Relaxed point defects in YPrSiTeO4 (Pbcm)

Each is one defect in a periodic cell, named by the atoms that it adds and removes. Nearby atoms may have rearranged, and its site needn't be the most stable one. Unless it was free, the lattice is the bulk crystal's, which may come from another functional.

One interstitial Y atom (O64Pr16Si16Te16Y17, charge +2, atomic moments summing to 0.8 μB), loosely relaxed in r2SCAN:
129
Lattice="0 7.1744 -11.4764 0 7.1744 11.4764 12.203 7.1744 0" pbc="T T T"
Y 2.306 8.056 -10.288
Pr 6.758 10.967 -8.595
Te 8.595 13.561 -8.588
Te 3.616 10.04 -8.517
Pr 11.454 14.505 -8.51
O 0.349 9.041 -7.022
O 6.457 9.043 -7.008
O 5.763 12.62 -7.001
O 11.865 12.607 -7.001
O 4.418 7.701 -6.055
O 10.526 14.876 -6.06
O 1.696 11.285 -6.047
O 7.804 11.287 -6.039
Si 0.718 5.375 -5.724
Y 2.376 8.971 -5.691
Si 5.407 8.962 -5.73
Y 8.478 8.958 -5.724
Si 6.813 12.55 -5.726
Y 3.747 12.551 -5.725
Y 9.827 12.55 -5.722
Si 11.507 16.15 -5.741
O 1.688 6.66 -5.442
O 4.427 10.227 -5.384
O 10.527 10.226 -5.389
O 7.803 13.813 -5.411
O 0.343 8.902 -4.457
O 6.455 8.873 -4.454
O 5.764 12.478 -4.449
O 11.866 12.492 -4.446
Te 2.657 4.673 -3.043
Pr 0.59 7.04 -2.872
Pr 6.756 6.992 -2.856
Pr 5.466 10.555 -2.891
Pr 11.46 10.594 -2.934
Te 8.596 11.54 -2.862
Te 2.52 11.552 -2.853
Pr 6.759 14.133 -2.859
Te 9.678 15.147 -2.877
Pr 11.542 17.728 -2.867
Te 3.572 8.02 -2.848
Te 9.699 7.957 -2.849
O 0.319 1.729 -1.29
O 5.779 5.347 -1.266
O 0.304 8.913 -1.269
O 6.446 8.889 -1.266
O 5.771 12.446 -1.268
O 11.877 12.5 -1.292
O 6.423 16.004 -1.259
O 11.862 19.608 -1.258
Y 2.332 2.686 -1.151
O 4.467 3.093 -0.418
O 1.674 6.74 -0.324
O 7.82 6.655 -0.288
O 4.41 10.217 -0.301
O 10.523 10.239 -0.299
O 7.798 13.8 -0.308
O 10.476 17.406 -0.282
O 1.718 13.677 -0.248
Si 6.821 5.397 0.017
Si 0.686 5.488 0
Y 3.789 5.557 0.025
Y 2.336 8.965 0.013
Si 5.41 8.965 0.014
Y 8.471 8.963 0.015
Si 11.487 8.965 0.014
Si 0.686 12.439 0.024
Y 3.792 12.378 -0.006
Si 6.823 12.528 0.009
Y 9.828 12.555 0.007
Si 5.364 16.133 0.013
Y 8.449 16.135 0.015
Si 11.464 16.138 0.014
Y 9.827 19.72 0.019
O 1.721 4.251 0.267
O 4.409 7.714 0.33
O 10.524 7.689 0.323
O 7.821 11.271 0.314
O 10.478 14.869 0.309
O 7.795 18.474 0.335
O 1.676 11.189 0.351
O 4.456 14.829 0.439
O 0.307 1.853 1.327
O 5.767 5.48 1.292
O 0.304 9.018 1.296
O 6.445 9.04 1.295
O 5.779 12.579 1.291
O 11.863 12.665 1.284
O 6.42 16.264 1.287
O 11.878 19.778 1.317
Pr 0.621 3.819 2.914
Te 2.52 6.37 2.884
Pr 5.467 7.37 2.919
Te 3.568 9.906 2.876
Te 9.692 9.974 2.877
Pr 0.594 10.89 2.899
Pr 6.757 10.936 2.885
Te 8.633 13.531 2.87
Pr 5.548 14.534 2.882
Pr 11.546 14.547 2.893
Te 9.676 17.131 2.899
Te 2.664 13.247 3.072
O 0.343 9.027 4.483
O 6.454 9.056 4.48
O 5.814 12.626 4.476
O 11.868 12.634 4.477
O 4.429 7.7 5.41
O 7.838 11.281 5.446
O 10.517 14.871 5.441
O 1.69 11.266 5.472
Y 2.377 8.955 5.717
Y 8.477 8.969 5.747
Si 0.716 5.376 5.752
Si 5.408 8.965 5.756
Y 3.818 12.551 5.754
Si 6.858 12.55 5.753
Y 9.849 12.552 5.753
Si 11.507 16.127 5.767
O 1.696 6.641 6.074
O 4.419 10.226 6.082
O 10.517 10.232 6.061
O 7.837 13.819 6.061
O 0.35 8.887 7.048
O 6.458 8.884 7.033
O 5.813 12.473 7.031
O 11.87 12.467 7.029
Te 3.616 7.882 8.534
Pr 0.619 6.936 8.591
Pr 5.55 10.564 8.625
Te 8.633 11.571 8.636

One interstitial Si atom (O64Pr16Si17Te16Y16, charge +4), loosely relaxed in r2SCAN:
129
Lattice="0 7.1744 -11.4764 0 7.1744 11.4764 12.203 7.1744 0" pbc="T T T"
Te 3.349 9.814 -8.762
Pr 6.778 10.977 -8.629
Te 8.645 13.515 -8.612
Pr 11.491 14.596 -8.587
O 11.917 12.68 -7.061
O 0.325 9.054 -7.028
O 6.435 9.099 -7.045
O 5.773 12.608 -7.022
O 4.427 7.706 -6.145
O 1.703 11.294 -6.065
O 7.821 11.295 -6.065
O 10.501 14.891 -6.07
Si 0.739 5.415 -5.769
Si 5.378 8.988 -5.776
Y 2.329 9.04 -5.682
Y 8.47 9.011 -5.705
Si 6.822 12.545 -5.745
Y 3.751 12.622 -5.684
Y 9.843 12.602 -5.734
Si 11.481 16.159 -5.744
O 1.748 6.679 -5.521
O 4.369 10.245 -5.532
O 10.512 10.267 -5.435
O 7.783 13.83 -5.432
O 0.327 8.908 -4.462
O 6.414 8.899 -4.495
O 5.772 12.458 -4.465
O 11.896 12.528 -4.489
Pr 0.6 7.021 -2.884
Pr 6.777 6.971 -2.861
Te 3.594 7.917 -2.93
Te 9.674 7.971 -2.882
Pr 5.493 10.535 -2.926
Pr 11.49 10.6 -2.916
Te 2.519 11.538 -2.875
Te 8.603 11.566 -2.905
Pr 6.773 14.138 -2.907
Te 9.669 15.161 -2.884
Pr 11.546 17.759 -2.866
Te 2.497 4.373 -2.825
O 0.272 1.695 -1.358
O 5.768 5.315 -1.278
O 0.31 8.931 -1.306
O 6.44 8.895 -1.285
O 5.828 12.437 -1.317
O 11.861 12.551 -1.287
O 6.335 15.944 -1.207
O 12.025 19.879 -1.189
Y 2.233 2.37 -0.5
O 10.501 10.249 -0.358
O 4.414 3.078 -0.302
O 7.813 6.638 -0.31
O 1.675 6.783 -0.304
O 4.405 10.221 -0.307
O 7.838 13.815 -0.333
O 10.532 17.49 -0.33
Y 3.864 12.372 -0.185
Y 2.316 9.032 -0.08
Si 6.82 5.377 0
Si 0.675 5.536 -0.001
Y 3.772 5.58 -0.044
Si 5.404 8.958 -0.006
Y 8.467 8.993 -0.018
Si 11.466 8.972 -0.035
Si 6.868 12.543 -0.023
Y 9.838 12.587 -0.042
Y 8.45 16.158 -0.036
Si 11.468 16.185 -0.019
Y 9.856 19.781 -0.006
Si 0.771 12.639 0.133
Si 5.329 16.139 0.072
O 1.866 13.972 0.215
O 1.686 4.297 0.316
O 4.389 7.721 0.279
O 10.498 7.711 0.327
O 7.839 11.276 0.295
O 1.755 11.358 0.275
O 10.466 14.933 0.281
O 7.769 18.437 0.333
O 4.216 14.878 0.492
O 0.338 1.936 1.206
O 5.806 12.644 1.233
O 5.773 5.477 1.277
O 0.314 9.07 1.255
O 6.421 9.052 1.286
O 11.842 12.726 1.276
O 6.365 16.173 1.336
O 11.929 19.85 1.387
Si 2.799 14.699 1.514
Pr 0.5 3.802 2.836
Te 2.685 6.17 2.893
Pr 5.546 7.334 2.909
Te 3.363 9.601 2.875
Te 9.643 9.951 2.857
Pr 0.477 10.877 2.913
Pr 6.737 10.925 2.872
Te 3.03 12.713 2.895
Te 8.659 13.482 2.882
Pr 11.549 14.557 2.881
Te 9.628 17.081 2.858
Pr 5.704 14.473 3.031
O 11.863 12.654 4.442
O 0.321 9.031 4.469
O 6.408 9.074 4.476
O 5.798 12.562 4.533
O 1.722 11.312 5.439
O 10.491 14.891 5.443
O 4.404 7.704 5.488
O 7.847 11.261 5.484
Si 0.711 5.378 5.71
Si 11.476 16.156 5.74
Y 2.353 9.023 5.795
Si 5.379 8.984 5.77
Y 8.462 8.991 5.758
Si 6.848 12.505 5.802
Y 9.838 12.568 5.765
Y 3.794 12.63 5.945
O 1.673 6.661 6.05
O 4.378 10.243 6.079
O 10.503 10.249 6.053
O 7.791 13.809 6.076
O 0.327 8.938 7.015
O 6.43 8.909 7.046
O 11.868 12.46 6.994
O 5.8 12.437 7.088
Pr 0.581 6.993 8.454
Te 3.557 7.896 8.686
Pr 5.485 10.533 8.663
Te 8.634 11.559 8.664

One interstitial Si atom (O64Pr16Si17Te16Y16, charge +3, atomic moments summing to 0.7 μB), loosely relaxed in r2SCAN:
129
Lattice="0 7.1744 -11.4764 0 7.1744 11.4764 12.203 7.1744 0" pbc="T T T"
Te 3.509 9.834 -8.676
Pr 6.766 10.973 -8.606
Te 8.629 13.558 -8.61
Pr 11.51 14.585 -8.593
O 0.345 9.056 -7.023
O 6.452 9.069 -7.017
O 5.753 12.62 -7.01
O 11.899 12.655 -7.047
O 4.437 7.701 -6.082
O 1.729 11.291 -6.05
O 7.801 11.293 -6.065
O 10.518 14.884 -6.066
Si 0.721 5.405 -5.753
Y 9.832 12.577 -5.759
Y 2.352 9.026 -5.683
Si 5.398 8.98 -5.742
Y 8.476 8.982 -5.718
Si 6.809 12.549 -5.737
Y 3.743 12.608 -5.681
Si 11.493 16.16 -5.747
O 4.395 10.241 -5.472
O 1.709 6.673 -5.44
O 10.506 10.253 -5.43
O 7.789 13.821 -5.428
O 0.331 8.922 -4.459
O 6.437 8.896 -4.464
O 5.762 12.473 -4.453
O 11.874 12.493 -4.48
Te 2.512 4.438 -2.854
Pr 0.592 7.025 -2.894
Pr 6.775 6.964 -2.862
Te 3.586 7.938 -2.904
Te 9.68 7.961 -2.9
Pr 5.473 10.539 -2.893
Pr 11.448 10.59 -2.93
Te 8.59 11.557 -2.888
Pr 6.754 14.13 -2.871
Te 9.663 15.155 -2.874
Pr 11.554 17.755 -2.851
Te 2.535 11.572 -2.83
O 0.244 1.691 -1.372
O 5.759 5.301 -1.261
O 0.315 8.916 -1.288
O 6.455 8.86 -1.284
O 5.774 12.428 -1.253
O 11.857 12.531 -1.284
O 6.369 15.973 -1.235
O 11.993 19.789 -1.235
Y 2.201 2.473 -0.637
O 4.411 10.147 -0.358
O 10.483 10.238 -0.363
O 4.406 3.041 -0.309
O 7.81 6.629 -0.309
O 1.669 6.767 -0.319
O 7.801 13.807 -0.304
O 10.533 17.468 -0.314
Si 6.816 5.371 0.013
Si 0.66 5.537 0.007
Y 3.774 5.542 0.016
Si 5.422 8.912 -0.005
Y 2.325 8.955 -0.026
Y 8.467 8.971 -0.006
Si 11.455 8.967 -0.034
Y 3.847 12.229 0.034
Si 6.837 12.531 0.014
Y 9.821 12.568 -0.018
O 1.919 13.807 0.018
Si 5.359 16.122 0.049
Y 8.458 16.153 -0.013
Si 11.474 16.166 -0.003
Y 9.853 19.759 0.003
Si 0.768 12.567 0.072
O 4.405 7.682 0.315
O 10.49 7.7 0.311
O 1.701 11.26 0.337
O 7.825 11.271 0.315
O 10.466 14.917 0.294
O 7.779 18.441 0.34
O 1.687 4.315 0.35
O 4.364 14.784 0.446
O 0.313 1.939 1.209
Si 2.783 14.882 1.174
O 5.768 5.468 1.294
O 0.32 9.033 1.276
O 6.439 9.029 1.282
O 5.793 12.59 1.302
O 11.829 12.713 1.283
O 6.399 16.181 1.314
O 11.925 19.854 1.331
Pr 0.59 3.791 2.829
Te 3.547 9.916 2.835
Te 2.563 6.314 2.902
Pr 5.484 7.363 2.917
Te 9.68 9.976 2.859
Pr 0.559 10.902 2.861
Pr 6.769 10.92 2.897
Te 8.637 13.511 2.888
Pr 11.542 14.551 2.899
Te 9.663 17.129 2.866
Te 2.673 13.285 2.984
Pr 5.64 14.49 3.005
O 11.868 12.616 4.444
O 0.345 9.067 4.451
O 6.432 9.055 4.485
O 5.767 12.58 4.516
O 4.399 7.721 5.439
O 1.746 11.339 5.415
O 10.529 14.887 5.414
O 7.822 11.263 5.457
Si 0.713 5.362 5.714
Y 2.373 9.005 5.72
Y 9.841 12.54 5.748
Si 11.496 16.165 5.724
Si 5.391 8.982 5.768
Y 8.47 8.964 5.756
Si 6.833 12.516 5.78
Y 3.789 12.61 5.902
O 10.496 10.237 6.049
O 1.666 6.651 6.06
O 4.398 10.246 6.083
O 7.793 13.804 6.064
O 0.346 8.946 6.998
O 6.435 8.89 7.047
O 11.87 12.444 6.996
O 5.793 12.446 7.07
Pr 0.593 6.986 8.456
Te 3.553 7.963 8.612
Pr 5.493 10.542 8.643
Te 8.625 11.55 8.65

O in place of one Pr atom (O65Pr15Si16Te16Y16, charge -1), loosely relaxed in r2SCAN:
128
Lattice="0 7.1744 -11.4764 0 7.1744 11.4764 12.203 7.1744 0" pbc="T T T"
Te 3.324 9.852 -8.651
Pr 6.71 10.806 -8.601
Te 8.682 13.483 -8.6
Pr 11.637 14.574 -8.597
O 2.381 7.886 -8.161
O 0.249 9.105 -7.019
O 5.806 12.582 -7.014
O 11.916 12.664 -7.041
O 6.455 9.154 -6.929
O 1.71 11.274 -6.026
O 7.884 11.306 -6.014
O 10.495 14.886 -6.039
O 4.366 7.69 -5.921
Y 2.352 8.868 -5.883
Si 0.742 5.357 -5.753
Si 5.379 8.944 -5.732
Y 8.424 8.966 -5.748
Si 6.849 12.534 -5.741
Y 9.857 12.577 -5.73
Si 11.471 16.153 -5.71
Y 3.775 12.538 -5.649
O 1.732 6.621 -5.473
O 4.375 10.215 -5.42
O 10.543 10.242 -5.434
O 7.791 13.836 -5.431
O 0.349 8.866 -4.469
O 5.801 12.445 -4.459
O 11.892 12.49 -4.476
O 6.415 8.867 -4.418
Te 2.521 4.344 -2.875
Pr 0.646 6.985 -2.895
Te 9.711 7.994 -2.87
Pr 5.465 10.534 -2.878
Pr 11.553 10.572 -2.89
Te 8.661 11.568 -2.905
Pr 6.786 14.149 -2.899
Te 9.707 15.166 -2.87
Pr 11.574 17.745 -2.869
Pr 6.794 6.984 -2.846
Te 3.596 7.914 -2.81
Te 2.526 11.542 -2.829
O 5.819 12.476 -1.386
O 0.331 1.706 -1.314
O 5.825 5.303 -1.283
O 0.336 8.885 -1.29
O 6.452 8.901 -1.257
O 11.89 12.518 -1.291
O 6.411 16.028 -1.31
O 11.911 19.68 -1.252
O 4.415 3.096 -0.357
O 7.814 13.811 -0.359
O 1.724 6.682 -0.259
O 7.819 6.672 -0.294
O 4.407 10.236 -0.33
O 10.537 10.248 -0.325
O 10.538 17.424 -0.31
O 1.726 13.87 -0.226
Y 2.371 1.887 -0.146
Y 3.793 5.482 -0.145
Y 2.366 9.061 -0.085
Si 6.846 12.519 -0.075
Y 3.829 12.691 -0.071
Si 0.734 5.409 -0.012
Si 6.865 5.375 0.01
Si 5.404 8.992 0.021
Y 8.473 9 0.007
Si 11.498 8.965 -0.024
Si 0.756 12.586 0.03
Y 9.844 12.589 -0.026
Si 5.378 16.147 0.002
Y 8.427 16.144 0.01
Si 11.494 16.14 -0.005
Y 9.87 19.747 -0.002
O 7.887 11.285 0.205
O 4.303 14.943 0.193
O 1.698 4.127 0.25
O 10.512 7.708 0.305
O 1.716 11.306 0.329
O 10.497 14.885 0.309
O 7.885 18.484 0.277
O 4.436 7.716 0.36
O 5.762 12.481 1.129
O 0.337 1.876 1.249
O 6.451 16.337 1.197
O 5.817 5.432 1.274
O 0.336 9.024 1.273
O 6.438 9.102 1.303
O 11.895 12.666 1.271
O 11.92 19.849 1.315
Pr 0.467 3.765 2.846
Te 2.874 5.824 2.836
Pr 5.597 7.348 2.876
Te 3.425 9.802 2.859
Te 9.603 9.923 2.865
Pr 0.575 10.935 2.869
Pr 6.641 11.125 2.864
Te 3.012 13.106 2.944
Te 8.627 13.568 2.866
Pr 11.495 14.534 2.859
Te 9.671 17.134 2.869
O 0.33 8.998 4.446
O 6.434 9.104 4.444
O 11.899 12.653 4.442
O 5.779 12.436 4.623
O 4.436 7.697 5.372
O 1.673 11.233 5.442
O 10.49 14.877 5.423
O 7.911 11.277 5.547
Si 0.746 5.377 5.719
Si 5.394 8.978 5.721
Y 8.461 9 5.736
Si 11.492 16.128 5.73
Y 2.362 9.004 5.785
Si 6.861 12.502 5.823
Y 3.852 12.614 5.844
Y 9.852 12.585 5.756
O 1.742 6.648 5.97
O 4.389 10.218 6.065
O 10.511 10.251 6.096
O 7.813 13.806 6.101
O 0.337 8.863 7.011
O 6.441 8.899 7.002
O 11.903 12.502 7.003
O 5.838 12.449 7.138
Te 3.582 7.926 8.539
Pr 0.64 6.97 8.6
Pr 5.486 10.535 8.639
Te 8.674 11.587 8.653

O in place of one Pr atom (O65Pr15Si16Te16Y16, charge -5), loosely relaxed in r2SCAN:
128
Lattice="0 7.1744 -11.4764 0 7.1744 11.4764 12.203 7.1744 0" pbc="T T T"
Te 2.09 6.857 -8.608
Te 3.602 9.959 -8.606
Pr 6.667 10.774 -8.607
Te 8.538 13.503 -8.608
Pr 11.359 14.645 -8.607
O 5.737 12.6 -7.059
O 0.283 9.128 -7.019
O 11.774 12.669 -6.994
O 6.494 9.097 -6.906
O 7.821 11.322 -6.083
O 10.476 14.94 -6.088
O 4.34 7.677 -5.962
O 1.703 11.295 -6.047
Si 0.696 5.424 -5.769
Y 2.375 8.901 -5.804
Y 3.736 12.514 -5.779
Si 6.797 12.554 -5.797
Si 5.383 8.902 -5.741
Y 8.43 8.931 -5.713
Y 9.824 12.548 -5.746
Si 11.486 16.182 -5.73
O 7.736 13.858 -5.473
O 1.622 6.706 -5.418
O 4.4 10.19 -5.401
O 10.501 10.228 -5.432
O 0.336 8.895 -4.466
O 5.756 12.455 -4.518
O 11.877 12.46 -4.47
O 6.4 8.818 -4.41
Te 8.697 11.598 -3.024
Pr 6.77 14.169 -2.988
Te 2.49 4.369 -2.911
Pr 0.679 6.977 -2.914
Pr 5.413 10.562 -2.913
Pr 11.585 10.579 -2.862
Te 9.702 15.187 -2.932
Pr 11.585 17.752 -2.876
Pr 6.769 6.994 -2.75
Te 3.574 7.975 -2.788
Te 9.7 8.009 -2.808
Te 2.488 11.543 -2.826
O 5.961 12.432 -1.578
O 0.337 1.72 -1.272
O 0.334 8.898 -1.284
O 11.892 12.512 -1.282
O 6.4 15.993 -1.328
O 11.878 19.634 -1.268
O 5.756 5.279 -1.22
O 6.425 8.961 -1.242
O 7.927 13.798 -0.48
O 4.398 3.013 -0.336
O 1.729 6.657 -0.299
O 7.736 6.682 -0.267
O 10.531 10.278 -0.349
Si 6.955 12.491 -0.288
O 1.623 13.879 -0.319
O 10.5 17.403 -0.305
O 4.373 10.265 -0.216
Y 3.736 5.339 0.041
Si 0.738 5.397 -0.004
Y 2.37 9.045 -0.032
Si 5.385 9.02 0.047
Si 11.486 9.007 -0.009
O 7.988 11.26 0.022
Si 0.697 12.597 0.031
Y 9.891 12.564 -0.002
Si 5.383 16.076 0.003
Y 8.43 16.103 -0.024
Si 11.488 16.145 -0.006
Y 9.825 19.722 0.007
Y 2.375 1.725 0.069
Si 6.797 5.378 0.058
Y 8.448 9.027 0.07
O 4.341 14.85 0.226
O 1.703 4.121 0.309
O 10.476 7.765 0.35
O 10.512 14.873 0.284
O 7.822 18.495 0.343
O 4.452 7.708 0.357
O 1.671 11.362 0.475
Y 3.821 12.671 0.818
O 5.98 12.531 0.96
O 6.494 16.271 1.168
O 0.282 1.954 1.282
O 5.738 5.424 1.32
O 0.319 9.057 1.27
O 6.43 9.134 1.317
O 11.895 12.652 1.273
O 11.775 19.843 1.256
Pr 0.674 3.786 2.869
Te 2.523 6.303 2.869
Pr 5.462 7.39 2.869
Te 3.341 9.687 2.87
Te 9.579 10.086 2.869
Pr 0.59 11.041 2.869
Pr 6.428 11.286 2.871
O 4.445 12.437 2.87
Te 8.627 13.599 2.867
Pr 11.568 14.555 2.87
Te 9.685 17.153 2.87
O 6.43 9.134 4.42
O 0.32 9.058 4.47
O 11.895 12.652 4.466
O 5.98 12.537 4.778
Y 3.821 12.673 4.921
O 1.671 11.364 5.264
O 4.453 7.708 5.381
O 10.514 14.873 5.452
Si 0.737 5.397 5.743
Si 5.386 9.02 5.691
Y 8.448 9.028 5.67
O 7.987 11.262 5.712
Y 9.892 12.565 5.741
Si 11.489 16.145 5.745
Y 2.371 9.045 5.769
O 1.728 6.656 6.038
O 4.375 10.265 5.955
Si 6.955 12.493 6.026
O 10.531 10.278 6.088
O 7.927 13.8 6.218
O 0.335 8.898 7.023
O 6.425 8.96 6.98
O 11.891 12.511 7.021
O 5.962 12.432 7.316
Te 3.575 7.971 8.526
Pr 5.414 10.562 8.65
Pr 0.679 6.976 8.652
Te 8.698 11.6 8.761

O in place of one Pr atom (O65Pr15Si16Te16Y16, charge -2, atomic moments summing to 0.6 μB), loosely relaxed in r2SCAN:
128
Lattice="0 7.1744 -11.4764 0 7.1744 11.4764 12.203 7.1744 0" pbc="T T T"
Te 3.56 10.07 -8.688
Pr 6.718 10.809 -8.613
Te 8.686 13.502 -8.59
Pr 11.713 14.592 -8.545
O 1.852 7.62 -8.024
O 0.208 9.242 -7.013
O 5.788 12.589 -7.029
O 11.921 12.621 -7.014
O 6.463 9.136 -6.935
O 1.735 11.295 -6.067
O 10.53 14.897 -6.055
O 4.351 7.674 -5.96
Y 2.327 8.803 -6.02
O 7.87 11.305 -6.035
Si 5.369 8.928 -5.754
Y 8.416 8.948 -5.761
Si 6.837 12.534 -5.758
Si 0.741 5.322 -5.723
Y 3.763 12.481 -5.722
Y 9.859 12.559 -5.743
Si 11.463 16.194 -5.703
O 1.725 6.581 -5.395
O 4.374 10.2 -5.43
O 10.533 10.232 -5.442
O 7.784 13.833 -5.439
O 0.354 8.884 -4.483
O 5.789 12.439 -4.478
O 11.877 12.463 -4.457
O 6.403 8.844 -4.433
Pr 0.668 6.986 -2.916
Te 9.706 7.989 -2.876
Pr 5.458 10.531 -2.901
Pr 11.555 10.564 -2.877
Te 8.658 11.561 -2.916
Pr 6.781 14.141 -2.912
Te 9.706 15.155 -2.883
Pr 11.572 17.746 -2.855
Te 2.526 4.351 -2.835
Pr 6.784 6.984 -2.84
Te 3.596 7.926 -2.825
Te 2.526 11.553 -2.836
O 5.818 12.473 -1.386
O 0.35 1.701 -1.313
O 5.816 5.311 -1.264
O 0.344 8.884 -1.299
O 6.462 8.908 -1.265
O 11.89 12.511 -1.298
O 6.431 16.013 -1.326
O 11.916 19.687 -1.247
O 4.443 3.075 -0.389
O 7.82 13.805 -0.359
O 1.722 6.684 -0.295
O 7.815 6.683 -0.28
O 4.413 10.237 -0.339
O 10.548 10.245 -0.341
O 10.549 17.42 -0.315
O 1.738 13.867 -0.208
Y 2.397 1.868 -0.112
Y 3.787 5.448 -0.065
Y 2.381 9.042 -0.081
Si 6.845 12.518 -0.075
Y 3.827 12.673 -0.052
Si 0.734 5.416 -0.023
Si 6.858 5.39 0.023
Si 5.413 8.995 0.012
Y 8.485 8.996 0.014
Si 11.515 8.966 -0.023
Si 0.76 12.584 0.036
Y 9.846 12.578 -0.016
Si 5.4 16.128 -0.007
Y 8.441 16.143 -0.005
Si 11.506 16.134 -0.01
Y 9.878 19.758 0.03
O 7.886 11.284 0.206
O 4.328 14.922 0.179
O 1.712 4.15 0.285
O 4.445 7.72 0.349
O 10.523 7.712 0.29
O 1.722 11.299 0.314
O 10.506 14.882 0.297
O 7.876 18.499 0.304
O 5.764 12.482 1.135
O 0.362 1.898 1.24
O 6.485 16.317 1.177
O 5.8 5.45 1.285
O 0.354 9.018 1.262
O 6.448 9.103 1.294
O 11.892 12.663 1.259
O 11.927 19.841 1.321
Pr 0.583 3.788 2.819
Te 2.688 6.201 2.856
Pr 5.579 7.363 2.876
Te 3.492 9.866 2.853
Te 9.632 9.947 2.852
Pr 0.605 10.921 2.868
Pr 6.661 11.12 2.863
Te 8.631 13.586 2.868
Pr 11.519 14.526 2.862
Te 9.702 17.129 2.857
Te 2.903 13.127 2.983
O 6.439 9.105 4.448
O 11.894 12.637 4.445
O 0.339 8.995 4.454
O 5.77 12.43 4.619
O 4.443 7.7 5.385
O 10.498 14.867 5.424
O 1.683 11.202 5.49
O 7.902 11.269 5.545
Si 0.742 5.37 5.72
Si 5.399 8.98 5.729
Y 8.461 8.985 5.711
Y 9.848 12.566 5.744
Si 11.493 16.123 5.732
Y 2.371 8.972 5.767
Si 6.854 12.496 5.819
Y 3.842 12.583 5.852
O 1.722 6.643 6.022
O 4.393 10.217 6.079
O 10.466 10.252 6.131
O 7.814 13.794 6.095
O 0.335 8.865 7.015
O 6.451 8.9 7.005
O 11.899 12.471 7.003
O 5.837 12.447 7.138
Te 3.579 7.938 8.544
Pr 0.65 6.967 8.588
Pr 5.488 10.538 8.655
Te 8.677 11.59 8.679

O in place of one Pr atom (O65Pr15Si16Te16Y16, charge -4, atomic moments summing to 0.7 μB), loosely relaxed in r2SCAN:
128
Lattice="0 7.1744 -11.4764 0 7.1744 11.4764 12.203 7.1744 0" pbc="T T T"
Te 2.211 6.874 -8.605
Te 3.572 10.005 -8.609
Pr 6.686 10.759 -8.608
Te 8.585 13.456 -8.608
Pr 11.416 14.624 -8.607
O 0.29 9.128 -7.025
O 5.764 12.578 -7.037
O 11.795 12.676 -7.003
O 6.483 9.118 -6.898
O 10.483 14.939 -6.088
O 4.336 7.687 -5.956
O 1.71 11.311 -6.031
O 7.849 11.319 -6.037
Si 0.71 5.427 -5.776
Y 2.382 8.913 -5.799
Si 6.817 12.548 -5.771
Si 5.374 8.916 -5.73
Y 8.424 8.956 -5.704
Y 3.753 12.538 -5.73
Y 9.833 12.567 -5.724
Si 11.485 16.187 -5.737
O 7.746 13.86 -5.461
O 1.628 6.711 -5.422
O 4.392 10.204 -5.388
O 10.488 10.238 -5.401
O 0.334 8.908 -4.472
O 5.773 12.456 -4.49
O 11.889 12.451 -4.479
O 6.398 8.841 -4.4
Te 8.675 11.601 -2.962
Pr 6.753 14.173 -2.953
Te 2.493 4.372 -2.947
Pr 0.669 6.983 -2.931
Pr 5.431 10.579 -2.887
Te 9.69 15.185 -2.944
Pr 11.576 17.76 -2.891
Pr 6.752 6.999 -2.786
Te 3.574 7.986 -2.789
Te 9.693 8.009 -2.794
Pr 11.578 10.585 -2.847
Te 2.495 11.546 -2.789
O 5.917 12.45 -1.475
O 0.336 1.733 -1.266
O 0.318 8.903 -1.309
O 11.893 12.525 -1.283
O 6.397 16.015 -1.338
O 11.889 19.626 -1.258
O 5.773 5.281 -1.249
O 6.412 8.975 -1.227
O 7.911 13.83 -0.452
O 4.391 3.028 -0.351
O 1.734 6.675 -0.292
O 7.747 6.685 -0.279
O 10.526 10.286 -0.331
O 1.63 13.885 -0.314
O 10.487 17.414 -0.336
Si 6.924 12.548 -0.194
Y 2.345 9.065 -0.093
O 4.371 10.274 -0.122
Si 0.742 5.412 -0.008
Y 3.754 5.365 -0.007
Si 6.817 5.373 0.032
Si 11.486 9.012 -0.001
Si 0.711 12.601 0.039
Y 9.88 12.587 0.008
Si 5.374 16.089 -0.008
Y 8.423 16.131 -0.034
Si 11.469 16.152 -0.03
Y 9.833 19.742 -0.015
Y 2.383 1.738 0.062
Si 5.382 9.01 0.071
Y 8.448 9.044 0.051
O 7.934 11.297 0.127
O 4.337 14.86 0.219
O 1.71 4.137 0.293
O 4.464 7.686 0.341
O 10.483 7.764 0.349
O 10.496 14.881 0.262
O 7.85 18.493 0.298
O 1.693 11.37 0.502
Y 3.834 12.599 0.789
O 5.974 12.656 1.088
O 0.3 9.071 1.24
O 6.483 16.292 1.16
O 0.29 1.953 1.287
O 5.765 5.403 1.299
O 6.431 9.118 1.338
O 11.909 12.673 1.276
O 11.796 19.851 1.265
Pr 0.624 3.786 2.869
Te 2.627 6.221 2.87
Pr 5.566 7.333 2.869
Te 3.167 9.34 2.868
Te 9.588 10.04 2.869
Pr 0.593 11.045 2.87
Pr 6.525 11.243 2.87
O 4.264 11.863 2.871
Te 8.668 13.59 2.871
Pr 11.587 14.575 2.87
Te 9.701 17.15 2.869
O 6.431 9.118 4.399
O 0.301 9.071 4.498
O 11.909 12.672 4.462
O 5.974 12.658 4.65
Y 3.835 12.599 4.953
O 1.692 11.37 5.238
O 4.464 7.687 5.396
O 10.498 14.88 5.476
O 7.933 11.297 5.61
Si 0.742 5.411 5.747
Si 5.383 9.01 5.667
Y 8.448 9.045 5.688
Y 9.88 12.587 5.731
Y 2.346 9.061 5.829
Si 11.47 16.152 5.769
O 4.371 10.274 5.86
Si 6.924 12.549 5.932
O 1.733 6.674 6.032
O 10.525 10.286 6.07
O 7.911 13.831 6.191
O 0.32 8.903 7.048
O 6.412 8.975 6.965
O 11.893 12.524 7.021
O 5.916 12.451 7.213
Te 3.578 7.984 8.524
Pr 5.431 10.579 8.625
Pr 0.668 6.982 8.669
Te 8.674 11.604 8.699
